Relaxed structures from a DFT study of the reaction CH2CH(CH3)2* → H* + CH2C(CH3)2(g) (β-hydride elimination; the group's β H atom goes to the Si atom that bore the alkyl) at the two atoms of one dimer (Si-CH2CH(CH3)2 and Si-H) on otherwise H-covered Si(001)-2×1

They can include metastable forms, forms that only their symmetry keeps from distorting, and reference structures, such as a clean host or a free molecule. Many lattices were held, and may come from another functional. Learned potentials proposed many of the starting structures, and made any amorphous part.

A slab (4 C, 56 H and 112 Si atoms), relaxed in r2SCAN+rVV10 with the first 64 atoms held:
172
Lattice="15.3748 0 0 0 15.3748 0 0 0 27.5" pbc="T T F"
H 1.922 0.789 6
H 5.766 0.789 6
H 9.609 0.789 6
H 13.453 0.789 6
H 1.922 3.055 6
H 5.766 3.055 6
H 9.609 3.055 6
H 13.453 3.055 6
H 1.922 4.633 6
H 5.766 4.633 6
H 9.609 4.633 6
H 13.453 4.633 6
H 1.922 6.899 6
H 5.766 6.899 6
H 9.609 6.899 6
H 13.453 6.899 6
H 1.922 8.476 6
H 5.766 8.476 6
H 9.609 8.476 6
H 13.453 8.476 6
H 1.922 10.742 6
H 5.766 10.742 6
H 9.609 10.742 6
H 13.453 10.742 6
H 1.922 12.32 6
H 5.766 12.32 6
H 9.609 12.32 6
H 13.453 12.32 6
H 1.922 14.586 6
H 5.766 14.586 6
H 9.609 14.586 6
H 13.453 14.586 6
Si 1.922 1.922 6.968
Si 5.766 1.922 6.968
Si 9.609 1.922 6.968
Si 13.453 1.922 6.968
Si 1.922 5.766 6.968
Si 5.766 5.766 6.968
Si 9.609 5.766 6.968
Si 13.453 5.766 6.968
Si 1.922 9.609 6.968
Si 5.766 9.609 6.968
Si 9.609 9.609 6.968
Si 13.453 9.609 6.968
Si 1.922 13.453 6.968
Si 5.766 13.453 6.968
Si 9.609 13.453 6.968
Si 13.453 13.453 6.968
Si 0 1.922 8.327
Si 3.844 1.922 8.327
Si 7.687 1.922 8.327
Si 11.531 1.922 8.327
Si 0 5.766 8.327
Si 3.844 5.766 8.327
Si 7.687 5.766 8.327
Si 11.531 5.766 8.327
Si 0 9.609 8.327
Si 3.844 9.609 8.327
Si 7.687 9.609 8.327
Si 11.531 9.609 8.327
Si 0 13.453 8.327
Si 3.844 13.453 8.327
Si 7.687 13.453 8.327
Si 11.531 13.453 8.327
Si 3.877 0 9.683
Si 7.654 0 9.682
Si 11.564 0.001 9.682
Si 15.343 0 9.682
Si 3.878 3.844 9.682
Si 7.653 3.844 9.683
Si 11.56 3.843 9.681
Si 15.341 3.843 9.679
Si 3.878 7.688 9.684
Si 7.654 7.688 9.685
Si 11.562 7.688 9.682
Si 15.343 7.688 9.682
Si 3.879 11.53 9.685
Si 7.653 11.53 9.685
Si 11.56 11.531 9.682
Si 15.344 11.531 9.682
Si 1.922 -0.001 10.955
Si 9.61 0.003 10.954
Si 1.921 3.841 10.95
Si 9.606 3.848 10.956
Si 1.923 7.688 10.955
Si 9.608 7.69 10.957
Si 1.924 11.529 10.956
Si 9.607 11.529 10.958
Si 5.765 0 11.123
Si 13.453 0.001 11.121
Si 5.765 3.847 11.126
Si 13.45 3.84 11.114
Si 5.766 7.69 11.129
Si 13.452 7.687 11.119
Si 5.766 11.526 11.131
Si 13.452 11.535 11.115
Si 1.922 1.922 12.268
Si 9.608 1.925 12.268
Si 1.919 5.762 12.263
Si 9.605 5.769 12.272
Si 1.927 9.608 12.273
Si 9.607 9.608 12.277
Si 1.923 13.452 12.268
Si 9.611 13.455 12.265
Si 5.764 1.923 12.523
Si 13.451 1.923 12.521
Si 5.768 5.769 12.53
Si 13.449 5.759 12.511
Si 5.771 9.606 12.542
Si 13.452 9.615 12.511
Si 5.766 13.453 12.525
Si 13.454 13.454 12.519
Si 0.1 5.757 13.746
Si 0.102 9.614 13.75
Si 0.108 1.921 13.759
Si 3.733 1.921 13.762
Si 7.796 1.928 13.762
Si 11.42 1.926 13.762
Si 3.728 5.762 13.759
Si 7.799 5.79 13.775
Si 11.425 5.765 13.754
Si 3.733 9.603 13.78
Si 7.805 9.6 13.789
Si 11.43 9.614 13.755
Si 0.109 13.453 13.759
Si 3.734 13.451 13.763
Si 7.8 13.458 13.758
Si 11.424 13.458 13.757
Si 0.716 0 14.977
Si 3.123 -0.001 14.979
Si 8.405 0.005 14.978
Si 10.812 0.003 14.978
Si 0.713 3.844 14.976
Si 3.121 3.843 14.979
Si 10.811 3.849 14.978
Si 8.402 3.854 14.976
Si 0.685 7.683 14.958
Si 3.082 7.674 14.972
Si 8.425 7.691 15.038
Si 10.83 7.69 14.963
Si 0.712 11.53 14.977
Si 3.12 11.531 14.985
Si 8.417 11.542 14.977
Si 10.822 11.535 14.974
H 6.098 9.608 16.15
H 5.841 7.134 16.35
H 0.181 0 16.371
H 3.655 0 16.374
H 7.872 0.001 16.372
H 11.346 0.002 16.372
H 0.177 3.847 16.369
H 3.655 3.848 16.374
H 7.874 3.842 16.374
H 11.344 3.851 16.373
H 3.541 7.639 16.389
H 0.155 7.681 16.354
H 11.374 7.687 16.356
H 0.174 11.528 16.37
H 3.647 11.543 16.382
H 11.355 11.536 16.368
H 7.9 11.564 16.377
C 7.891 7.566 16.853
C 6.386 7.678 17.138
C 5.93 9.133 17.123
H 8.265 6.587 17.186
H 8.442 8.314 17.441
H 4.866 9.219 17.353
H 6.484 9.712 17.871
H 6.317 5.97 18.486
C 6.034 7.026 18.473
H 4.96 7.093 18.671
H 6.559 7.527 19.294

A slab (4 C, 56 H and 112 Si atoms), relaxed in r2SCAN+rVV10 with the first 64 atoms held:
172
Lattice="15.3748 0 0 0 15.3748 0 0 0 27.5" pbc="T T F"
H 1.922 0.789 6
H 5.766 0.789 6
H 9.609 0.789 6
H 13.453 0.789 6
H 1.922 3.055 6
H 5.766 3.055 6
H 9.609 3.055 6
H 13.453 3.055 6
H 1.922 4.633 6
H 5.766 4.633 6
H 9.609 4.633 6
H 13.453 4.633 6
H 1.922 6.899 6
H 5.766 6.899 6
H 9.609 6.899 6
H 13.453 6.899 6
H 1.922 8.476 6
H 5.766 8.476 6
H 9.609 8.476 6
H 13.453 8.476 6
H 1.922 10.742 6
H 5.766 10.742 6
H 9.609 10.742 6
H 13.453 10.742 6
H 1.922 12.32 6
H 5.766 12.32 6
H 9.609 12.32 6
H 13.453 12.32 6
H 1.922 14.586 6
H 5.766 14.586 6
H 9.609 14.586 6
H 13.453 14.586 6
Si 1.922 1.922 6.968
Si 5.766 1.922 6.968
Si 9.609 1.922 6.968
Si 13.453 1.922 6.968
Si 1.922 5.766 6.968
Si 5.766 5.766 6.968
Si 9.609 5.766 6.968
Si 13.453 5.766 6.968
Si 1.922 9.609 6.968
Si 5.766 9.609 6.968
Si 9.609 9.609 6.968
Si 13.453 9.609 6.968
Si 1.922 13.453 6.968
Si 5.766 13.453 6.968
Si 9.609 13.453 6.968
Si 13.453 13.453 6.968
Si 0 1.922 8.327
Si 3.844 1.922 8.327
Si 7.687 1.922 8.327
Si 11.531 1.922 8.327
Si 0 5.766 8.327
Si 3.844 5.766 8.327
Si 7.687 5.766 8.327
Si 11.531 5.766 8.327
Si 0 9.609 8.327
Si 3.844 9.609 8.327
Si 7.687 9.609 8.327
Si 11.531 9.609 8.327
Si 0 13.453 8.327
Si 3.844 13.453 8.327
Si 7.687 13.453 8.327
Si 11.531 13.453 8.327
Si 3.877 0 9.683
Si 7.654 0 9.682
Si 11.564 0 9.682
Si 15.343 0 9.683
Si 3.879 3.844 9.684
Si 7.653 3.844 9.684
Si 11.56 3.843 9.681
Si 15.344 3.843 9.68
Si 3.879 7.687 9.685
Si 7.654 7.687 9.685
Si 11.562 7.687 9.683
Si 15.344 7.687 9.682
Si 3.879 11.531 9.684
Si 7.653 11.531 9.684
Si 11.561 11.532 9.681
Si 15.344 11.532 9.68
Si 1.923 0 10.956
Si 9.61 0 10.953
Si 1.923 3.843 10.953
Si 9.607 3.846 10.956
Si 1.924 7.687 10.956
Si 9.608 7.687 10.959
Si 1.923 11.532 10.953
Si 9.607 11.529 10.956
Si 5.766 0 11.124
Si 13.454 0 11.121
Si 5.766 3.848 11.13
Si 13.453 3.838 11.112
Si 5.766 7.688 11.13
Si 13.453 7.687 11.118
Si 5.766 11.527 11.129
Si 13.453 11.537 11.112
Si 1.923 1.923 12.269
Si 9.61 1.922 12.267
Si 1.924 5.764 12.268
Si 9.606 5.766 12.274
Si 1.924 9.612 12.268
Si 9.607 9.609 12.274
Si 1.923 13.453 12.269
Si 9.61 13.453 12.267
Si 5.766 1.923 12.525
Si 13.453 1.922 12.52
Si 5.771 5.77 12.537
Si 13.454 5.757 12.506
Si 5.77 9.606 12.537
Si 13.454 9.618 12.506
Si 5.766 13.452 12.525
Si 13.453 13.453 12.521
Si 0.101 5.757 13.747
Si 11.434 5.759 13.748
Si 0.101 9.617 13.747
Si 11.434 9.616 13.748
Si 0.109 1.922 13.76
Si 3.734 1.923 13.764
Si 7.799 1.922 13.761
Si 11.423 1.921 13.759
Si 3.732 5.767 13.771
Si 7.803 5.781 13.783
Si 3.732 9.609 13.77
Si 7.803 9.594 13.781
Si 0.109 13.453 13.76
Si 3.734 13.452 13.765
Si 7.799 13.453 13.761
Si 11.423 13.454 13.759
Si 0.716 0 14.978
Si 3.123 0.001 14.98
Si 8.406 0 14.979
Si 10.814 0 14.978
Si 0.713 3.844 14.978
Si 3.121 3.844 14.984
Si 8.413 3.843 14.978
Si 10.819 3.845 14.975
Si 0.681 7.687 14.955
Si 3.078 7.688 14.969
Si 8.453 7.688 15.02
Si 10.852 7.688 14.954
Si 0.713 11.53 14.978
Si 3.121 11.532 14.984
Si 8.413 11.531 14.977
Si 10.819 11.53 14.975
H 5.87 7.702 16.007
H 11.393 7.688 16.348
H 0.181 0 16.372
H 3.655 0.001 16.375
H 7.873 0 16.373
H 11.348 0 16.372
H 0.175 3.847 16.37
H 3.65 3.841 16.38
H 7.895 3.823 16.378
H 11.353 3.846 16.369
H 0.154 7.687 16.352
H 3.53 7.689 16.387
H 0.175 11.527 16.37
H 3.65 11.535 16.38
H 11.353 11.529 16.369
H 7.895 11.55 16.378
C 7.886 7.697 16.819
C 6.349 7.696 17
H 6.198 5.534 17.169
H 6.199 9.856 17.193
H 8.338 6.826 17.311
H 8.335 8.576 17.297
C 5.89 6.431 17.716
C 5.891 8.954 17.73
H 4.802 6.404 17.823
H 4.802 8.979 17.835
H 6.33 6.38 18.719
H 6.329 8.994 18.733

A slab (4 C, 56 H and 112 Si atoms), relaxed in r2SCAN+rVV10 with the first 64 atoms held:
172
Lattice="15.3748 0 0 0 15.3748 0 0 0 27.5" pbc="T T F"
H 1.922 0.789 6
H 5.766 0.789 6
H 9.609 0.789 6
H 13.453 0.789 6
H 1.922 3.055 6
H 5.766 3.055 6
H 9.609 3.055 6
H 13.453 3.055 6
H 1.922 4.633 6
H 5.766 4.633 6
H 9.609 4.633 6
H 13.453 4.633 6
H 1.922 6.899 6
H 5.766 6.899 6
H 9.609 6.899 6
H 13.453 6.899 6
H 1.922 8.476 6
H 5.766 8.476 6
H 9.609 8.476 6
H 13.453 8.476 6
H 1.922 10.742 6
H 5.766 10.742 6
H 9.609 10.742 6
H 13.453 10.742 6
H 1.922 12.32 6
H 5.766 12.32 6
H 9.609 12.32 6
H 13.453 12.32 6
H 1.922 14.586 6
H 5.766 14.586 6
H 9.609 14.586 6
H 13.453 14.586 6
Si 1.922 1.922 6.968
Si 5.766 1.922 6.968
Si 9.609 1.922 6.968
Si 13.453 1.922 6.968
Si 1.922 5.766 6.968
Si 5.766 5.766 6.968
Si 9.609 5.766 6.968
Si 13.453 5.766 6.968
Si 1.922 9.609 6.968
Si 5.766 9.609 6.968
Si 9.609 9.609 6.968
Si 13.453 9.609 6.968
Si 1.922 13.453 6.968
Si 5.766 13.453 6.968
Si 9.609 13.453 6.968
Si 13.453 13.453 6.968
Si 0 1.922 8.327
Si 3.844 1.922 8.327
Si 7.687 1.922 8.327
Si 11.531 1.922 8.327
Si 0 5.766 8.327
Si 3.844 5.766 8.327
Si 7.687 5.766 8.327
Si 11.531 5.766 8.327
Si 0 9.609 8.327
Si 3.844 9.609 8.327
Si 7.687 9.609 8.327
Si 11.531 9.609 8.327
Si 0 13.453 8.327
Si 3.844 13.453 8.327
Si 7.687 13.453 8.327
Si 11.531 13.453 8.327
Si 3.876 0 9.683
Si 7.654 0 9.683
Si 11.563 0 9.683
Si 15.341 0 9.683
Si 3.876 3.844 9.683
Si 7.654 3.843 9.682
Si 11.564 3.843 9.682
Si 15.342 3.844 9.682
Si 3.876 7.687 9.682
Si 7.655 7.687 9.682
Si 11.564 7.687 9.682
Si 15.342 7.687 9.683
Si 3.876 11.531 9.682
Si 7.654 11.531 9.682
Si 11.564 11.531 9.682
Si 15.342 11.531 9.682
Si 1.922 0 10.955
Si 9.609 0 10.956
Si 1.922 3.844 10.955
Si 9.609 3.843 10.953
Si 1.922 7.687 10.955
Si 9.609 7.687 10.954
Si 1.922 11.531 10.955
Si 9.609 11.532 10.953
Si 5.765 0 11.123
Si 13.452 0 11.124
Si 5.765 3.844 11.122
Si 13.453 3.843 11.122
Si 5.766 7.687 11.122
Si 13.453 7.687 11.122
Si 5.765 11.531 11.122
Si 13.453 11.531 11.122
Si 1.922 1.922 12.269
Si 9.609 1.922 12.269
Si 1.923 5.765 12.269
Si 9.609 5.764 12.266
Si 1.923 9.609 12.269
Si 9.61 9.611 12.265
Si 1.922 13.453 12.269
Si 9.609 13.452 12.269
Si 5.765 1.922 12.523
Si 13.452 1.922 12.524
Si 5.767 5.766 12.523
Si 13.453 5.765 12.522
Si 5.766 9.609 12.522
Si 13.453 9.61 12.522
Si 5.765 13.452 12.523
Si 13.452 13.452 12.524
Si 0.109 1.922 13.761
Si 3.734 1.922 13.762
Si 7.796 1.923 13.762
Si 11.42 1.923 13.764
Si 0.11 5.765 13.761
Si 3.735 5.765 13.761
Si 7.799 5.767 13.759
Si 11.421 5.766 13.758
Si 0.11 9.609 13.761
Si 3.735 9.609 13.761
Si 7.799 9.608 13.757
Si 11.421 9.609 13.757
Si 0.109 13.452 13.761
Si 3.734 13.452 13.762
Si 7.796 13.451 13.762
Si 11.421 13.451 13.764
Si 0.717 0 14.979
Si 3.125 0 14.979
Si 8.403 0 14.979
Si 10.811 0 14.98
Si 0.718 3.844 14.979
Si 3.125 3.844 14.979
Si 8.404 3.846 14.979
Si 10.811 3.847 14.98
Si 0.718 7.687 14.979
Si 3.126 7.687 14.979
Si 8.411 7.688 14.975
Si 10.819 7.688 14.977
Si 0.718 11.531 14.979
Si 3.125 11.531 14.979
Si 8.404 11.528 14.979
Si 10.812 11.528 14.98
H 0.184 0 16.373
H 3.658 0 16.373
H 7.87 0 16.373
H 11.343 0 16.374
H 0.184 3.843 16.374
H 3.659 3.844 16.373
H 7.868 3.846 16.373
H 11.344 3.849 16.375
H 0.185 7.687 16.374
H 3.66 7.688 16.373
H 7.86 7.69 16.359
H 11.369 7.69 16.361
H 0.184 11.53 16.374
H 3.659 11.531 16.373
H 7.87 11.525 16.373
H 11.345 11.526 16.374
H 7.504 6.305 18.314
H 7.473 8.903 18.409
H 10.931 6.693 18.942
H 8.89 5.443 19.013
C 10.358 7.612 19.012
H 10.913 8.545 19.004
C 8.246 6.317 19.121
C 9.028 7.595 19.105
C 8.22 8.851 19.21
H 8.846 9.744 19.158
H 7.684 6.219 20.057
H 7.661 8.875 20.153
